Relaxed structures from a DFT study of gaseous TiF(NMe2); name: (dimethylamido)fluorotitanium

They can include metastable forms and fragments. An ion may have rearranged or come apart. Learned potentials proposed many of the starting structures.

The neutral form of TiF(NMe2) (2 C, 1 F, 6 H, 1 N and 1 Ti atoms, triplet), relaxed in ωB97X-D3(BJ):
11
pbc="F F F"
Ti -1.137 0.187 1.737
F -2.855 -0.086 2.281
C 1.158 0.431 0.416
N -0.186 -0.027 0.114
C -0.357 -0.461 -1.251
H 1.912 -0.358 0.284
H 1.452 1.3 -0.188
H 1.232 0.753 1.474
H -1.385 -0.791 -1.409
H -0.145 0.351 -1.962
H 0.313 -1.298 -1.495

The cation of TiF(NMe2) (2 C, 1 F, 6 H, 1 N and 1 Ti atoms, charge +1, doublet), relaxed in ωB97X-D3(BJ):
11
pbc="F F F"
Ti -1.033 0.214 1.679
F -2.697 -0.107 2.133
C 1.143 0.449 0.449
N -0.189 -0.025 0.099
C -0.393 -0.486 -1.267
H 1.9 -0.335 0.363
H 1.439 1.326 -0.133
H 1.167 0.776 1.521
H -1.426 -0.809 -1.391
H -0.184 0.323 -1.972
H 0.273 -1.326 -1.483

The anion of TiF(NMe2) (2 C, 1 F, 6 H, 1 N and 1 Ti atoms, charge -1, doublet), relaxed in ωB97X-D3(BJ):
11
pbc="F F F"
Ti -1.317 0.134 1.744
F -3.103 -0.192 2.097
C 1.268 0.448 0.362
N -0.103 0.021 0.21
C -0.37 -0.433 -1.126
H 1.983 -0.37 0.155
H 1.521 1.282 -0.318
H 1.457 0.794 1.385
H -1.412 -0.753 -1.219
H -0.194 0.359 -1.879
H 0.27 -1.29 -1.411
